Relaxed surfaces of NOF3 (Pa-3)

Miller indices refer to the conventional cell with roughly a = 8.1 Å. A slab's termination, or an adsorbate's site, needn't be the most stable one. Unless it was free, the lattice is the bulk crystal's, which may come from another functional.

A (210) slab (72 F, 24 N and 24 O atoms), relaxed in r2SCAN:
120
Lattice="8.2248 0 0 0 18.3911 0 0 0 23.3008" pbc="T T F"
F 0.314 8.104 6.464
F 3.799 17.3 6.464
F 1.886 3.565 6.565
F 2.227 12.76 6.565
O 1.954 6.71 6.999
O 2.159 15.905 6.999
F 0.353 2.103 7.203
O 6.005 6.313 7.192
F 3.76 11.298 7.203
O 6.333 15.508 7.192
F 4.508 1.816 7.38
N 1.299 7.581 7.37
F 7.83 11.012 7.38
N 2.813 16.777 7.37
N 1.208 3.124 7.754
F 1.971 8.8 7.755
N 2.904 12.319 7.754
F 2.141 17.995 7.755
F 0.257 4.195 7.926
F 3.856 13.391 7.926
F 4.393 5.009 7.99
F 7.944 14.205 7.99
N 5.38 6.051 8.124
N 6.957 15.247 8.124
F 5.985 0.39 8.206
F 6.352 9.586 8.206
N 5.33 1.626 8.548
F 0.487 7.351 8.538
N 7.008 10.821 8.548
F 3.626 16.547 8.538
O 1.856 2.84 8.662
F 4.576 7.099 8.7
O 2.256 12.035 8.662
F 7.761 16.295 8.7
O 5.994 2.506 8.878
O 6.343 11.701 8.878
F 6.088 5.592 9.291
F 6.25 14.788 9.291
F 4.344 1.149 9.486
F 7.993 10.344 9.486
F 0.236 0.628 10.131
F 3.877 9.824 10.131
F 2.258 5.469 10.245
F 1.854 14.664 10.245
O 2.235 8.495 10.817
O 1.878 17.69 10.817
F 3.744 3.945 10.862
F 0.369 13.141 10.862
F 7.854 3.629 11.035
O 6.359 8.185 10.977
F 4.483 12.824 11.035
O 5.978 17.381 10.977
N 1.209 0.192 11.101
N 2.903 9.387 11.101
F 1.86 1.442 11.398
N 2.913 4.976 11.431
F 2.252 10.638 11.398
N 1.2 14.172 11.431
F 3.892 6.015 11.639
F 0.221 15.21 11.639
F 8.004 6.859 11.662
F 4.333 16.055 11.662
F 6.364 2.236 11.903
N 7.025 7.897 11.87
F 5.973 11.432 11.903
N 5.312 17.093 11.87
N 7.016 3.487 12.2
N 5.321 12.682 12.2
F 0.371 0.05 12.266
O 2.246 4.689 12.324
F 3.741 9.245 12.266
O 1.866 13.884 12.324
F 7.856 8.929 12.439
F 4.481 18.124 12.439
O 6.347 4.379 12.484
O 5.99 13.575 12.484
F 6.37 7.405 13.056
F 5.967 16.6 13.056
F 7.989 3.05 13.17
F 4.348 12.245 13.17
F 3.881 2.53 13.815
F 0.231 11.725 13.815
F 1.975 7.282 14.009
F 2.137 16.477 14.009
O 2.231 1.172 14.422
O 1.882 10.368 14.422
O 6.369 0.838 14.639
F 0.464 5.774 14.6
O 5.969 10.034 14.639
F 3.649 14.97 14.6
N 2.895 2.053 14.753
F 4.599 5.523 14.763
N 1.217 11.248 14.753
F 7.738 14.718 14.763
F 2.239 3.288 15.095
F 1.873 12.484 15.095
N 1.268 6.822 15.177
N 2.845 16.018 15.177
F 0.28 7.864 15.31
F 3.832 17.06 15.31
F 4.369 8.678 15.375
F 7.968 17.874 15.375
N 7.016 0.555 15.547
F 6.083 4.074 15.546
N 5.321 9.75 15.547
F 6.254 13.269 15.546
F 3.717 1.862 15.921
N 5.411 5.292 15.931
F 0.395 11.058 15.921
N 6.926 14.488 15.931
F 7.872 1.576 16.098
O 1.892 6.561 16.108
F 4.465 10.771 16.098
O 2.22 15.756 16.108
O 6.066 6.164 16.302
O 6.271 15.36 16.302
F 6.339 0.114 16.736
F 5.998 9.309 16.736
F 4.426 4.769 16.836
F 7.911 13.965 16.836

A (100) slab (48 F, 16 N and 16 O atoms), relaxed in r2SCAN:
80
Lattice="8.2248 0 0 0 8.2248 0 0 0 28.8578" pbc="T T F"
F 1.885 3.779 6.492
F 2.227 7.891 6.492
F 0.277 2.262 6.562
F 3.835 6.374 6.562
N 1.202 2.931 7.436
N 2.911 7.043 7.436
O 1.849 2.277 8.128
F 0.324 3.892 8.06
O 2.264 6.39 8.128
F 3.789 8.004 8.06
O 5.89 2.199 8.326
O 6.447 6.311 8.326
F 4.46 3.891 8.48
F 7.877 8.003 8.48
N 5.3 2.869 9.052
N 7.038 6.981 9.052
F 4.362 2.225 9.937
F 7.975 6.337 9.937
F 6.054 3.652 9.998
F 6.283 7.765 9.998
F 1.878 0.385 10.577
F 2.234 4.497 10.577
F 0.243 1.874 10.717
F 3.869 5.986 10.717
N 1.216 1.215 11.552
N 2.896 5.328 11.552
F 0.381 0.238 12.204
O 1.878 1.879 12.22
F 3.731 4.35 12.204
O 2.235 5.991 12.22
F 4.5 0.257 12.536
O 6.001 1.894 12.543
F 7.837 4.369 12.536
O 6.336 6.006 12.543
N 5.335 1.226 13.202
N 7.003 5.338 13.202
F 4.36 1.879 14.039
F 7.977 5.991 14.039
F 5.99 0.384 14.171
F 6.348 4.496 14.171
F 1.877 3.729 14.686
F 2.235 7.841 14.686
F 0.248 2.233 14.819
F 3.865 6.346 14.819
N 1.222 2.887 15.656
N 2.89 6.999 15.656
O 1.889 2.219 16.315
F 0.387 3.855 16.322
O 2.224 6.331 16.315
F 3.725 7.968 16.322
O 5.99 2.234 16.638
O 6.347 6.346 16.638
F 4.493 3.875 16.654
F 7.844 7.987 16.654
N 5.328 2.897 17.306
N 7.009 7.009 17.306
F 4.355 2.238 18.14
F 7.982 6.351 18.14
F 5.99 3.728 18.281
F 6.347 7.84 18.281
F 1.942 0.46 18.86
F 0.249 1.888 18.921
F 2.17 4.572 18.86
F 3.863 6 18.921
N 1.187 1.243 19.806
N 2.925 5.356 19.806
F 0.348 0.221 20.378
F 3.765 4.334 20.378
O 1.778 1.913 20.532
O 2.335 6.026 20.532
O 5.961 1.835 20.73
O 6.376 5.948 20.73
F 4.436 0.221 20.797
F 7.901 4.333 20.797
N 5.314 1.181 21.422
N 7.023 5.294 21.422
F 4.39 1.85 22.296
F 7.948 5.963 22.296
F 5.998 0.333 22.365
F 6.34 4.446 22.365

A (111) slab (72 F, 24 N and 24 O atoms), relaxed in r2SCAN with the first 53 atoms held:
120
Lattice="11.6316 0 0 5.8158 10.0732 0 0 0 26.8703" pbc="T T F"
O 8.488 1.543 10.843
F 6.269 1.59 10.765
O 2.908 1.952 10.843
F 4.058 3.85 10.765
F 7.12 4.634 10.765
O 6.052 6.579 10.843
F 13.48 3.902 10.913
F 8.271 6.521 10.913
F 13.144 9.723 10.913
F 11.541 1.276 11.209
O 11.632 6.715 11.228
F 16.388 9.356 11.209
F 6.966 9.514 11.209
N 0 0 11.873
N 11.632 6.715 12.379
O 0 0 13.024
F 11.723 5.44 13.044
F 10.481 7.275 13.044
F 12.691 7.432 13.044
F 3.361 0.194 13.339
F 9.783 2.813 13.339
F 4.303 7.066 13.339
O 5.58 0.136 13.41
O 8.724 4.764 13.41
O 3.144 5.173 13.41
F 4.511 2.082 13.488
F 7.573 2.866 13.488
F 5.363 5.126 13.488
N 4.64 0.679 13.793
F 13.027 2.657 13.783
N 8.724 3.679 13.793
N 4.084 5.716 13.793
F 7.419 7.536 13.783
F 14.449 9.953 13.783
F 4.42 0.701 15.218
N 12.808 2.679 15.207
F 8.815 3.478 15.218
F 4.213 5.895 15.218
N 7.548 7.715 15.207
N 14.539 9.752 15.207
F 9.874 0.492 15.513
F 1.305 1.276 15.513
F 6.269 8.305 15.513
O 11.868 3.221 15.591
O 8.488 8.258 15.591
O 14.539 8.667 15.591
F 7.664 0.544 15.662
F 2.455 3.164 15.662
F 7.328 6.365 15.662
O 5.816 3.358 15.977
F 10.572 5.999 15.957
F 12.782 6.156 15.957
F 11.541 7.991 15.957
O 0 0 6.519
F 6.882 2.653 6.469
F 4.673 2.787 6.469
F 5.893 4.633 6.469
N 5.816 3.358 7.133
N 0 0 7.671
F 10.489 0.575 8.335
F 1.069 0.702 8.335
O 5.816 3.358 8.284
F 5.889 8.797 8.335
F 4.296 0.347 8.516
F 9.183 3.547 8.516
O 11.405 3.593 8.495
F 3.969 6.18 8.516
O 14.449 8.081 8.495
O 9.041 8.473 8.495
F 10.251 5.477 8.707
F 13.394 6.139 8.707
F 11.249 8.53 8.707
N 10.458 4.072 8.942
N 14.508 7.021 8.942
N 9.929 9.053 8.942
F 7.419 0.822 9.036
F 2.818 3.237 9.036
F 7.21 6.014 9.036
F 10.298 4.017 10.372
F 14.635 6.909 10.372
F 9.962 9.22 10.372
N 7.548 1 10.458
N 2.908 3.037 10.458
N 6.991 6.036 10.458
N 11.632 6.715 16.622
N 5.816 3.358 17.127
F 5.974 2.089 17.792
F 4.638 3.855 17.792
F 6.836 4.129 17.792
O 11.632 6.715 17.773
O 2.984 1.238 18.135
O 9.067 1.966 18.135
O 5.396 6.87 18.135
F 11.272 1.706 18.225
F 16.15 8.909 18.225
F 7.473 9.531 18.225
F 10.394 3.74 18.318
F 14.827 7.132 18.318
F 9.673 9.275 18.318
F 13.474 4.275 18.496
F 8.597 6.341 18.496
F 12.824 9.531 18.496
N 2.843 0.192 18.595
N 10.044 2.366 18.595
N 4.56 7.516 18.595
N 13.644 4.362 19.924
N 8.587 6.149 19.924
N 12.663 9.635 19.924
F 2.771 0.098 20.026
F 10.162 2.351 20.026
F 4.515 7.625 20.026
O 6.044 0.288 20.316
F 13.172 3.06 20.322
O 3.044 4.695 20.316
O 8.36 5.09 20.316
F 12.506 5.17 20.275
F 9.856 6.731 20.275
F 7.696 7.209 20.322
F 12.533 8.246 20.275
F 14.027 9.877 20.322

A (110) slab (48 F, 16 N and 16 O atoms), relaxed in r2SCAN:
80
Lattice="8.2248 0 0 0 11.6316 0 0 0 29.4618" pbc="T T F"
F 1.835 0.126 6.497
F 0.311 1.279 7.611
F 0.27 10.7 7.648
N 1.198 0.161 7.786
F 4.317 10.005 7.938
O 5.576 0.034 8.707
O 1.879 0.164 8.715
N 5.169 10.611 8.929
F 6.126 9.556 9.128
F 2.288 3.161 9.361
F 4.355 10.448 10.109
F 3.839 1.925 10.348
F 7.884 1.485 10.628
N 2.937 3.012 10.638
F 3.847 4.124 10.599
F 0.278 10.059 10.768
O 2.264 2.907 11.567
O 6.502 2.816 11.747
N 7.062 1.81 11.767
O 1.948 8.987 11.764
N 1.259 9.908 11.811
F 1.884 11.206 11.773
F 6.272 0.609 11.867
O 5.985 8.384 12.056
F 1.893 5.895 12.276
F 8.002 1.594 12.838
N 5.397 8.624 13.016
F 0.421 10.055 12.976
F 4.721 9.894 13.084
F 0.356 4.664 13.29
F 0.263 6.876 13.408
F 4.317 7.737 13.374
N 1.212 5.799 13.541
F 4.5 4.42 13.582
F 3.85 1.288 13.671
F 6.132 8.652 14.256
O 1.859 5.775 14.493
F 2.244 2.474 14.633
O 2.199 0.256 14.738
N 2.881 1.183 14.731
N 5.344 4.632 14.731
O 6.025 5.56 14.724
F 5.981 3.342 14.828
O 6.366 0.041 14.969
F 2.093 8.796 15.206
F 4.374 4.528 15.79
N 7.012 0.017 15.921
F 3.724 1.396 15.88
F 3.908 9.71 16.088
F 7.962 10.572 16.054
F 7.868 1.151 16.172
F 3.504 7.553 16.377
N 2.828 8.824 16.446
F 7.804 7.392 16.486
F 0.223 4.222 16.624
F 6.332 11.552 17.186
O 2.24 9.064 17.406
F 1.953 5.207 17.594
O 1.722 3 17.714
N 1.162 4.005 17.695
F 6.341 6.241 17.689
N 6.966 7.539 17.651
O 6.277 8.461 17.698
O 5.961 2.909 17.895
F 7.947 7.389 18.694
N 5.288 2.804 18.824
F 0.341 4.33 18.834
F 4.378 1.692 18.863
F 4.386 3.891 19.114
F 3.87 7 19.353
F 5.937 2.655 20.1
F 2.099 7.891 20.334
N 3.055 6.836 20.532
O 6.345 5.652 20.746
O 2.649 5.782 20.755
F 3.908 7.442 21.524
N 7.027 5.655 21.676
F 7.955 6.748 21.814
F 7.914 4.536 21.851
F 6.39 5.69 22.965
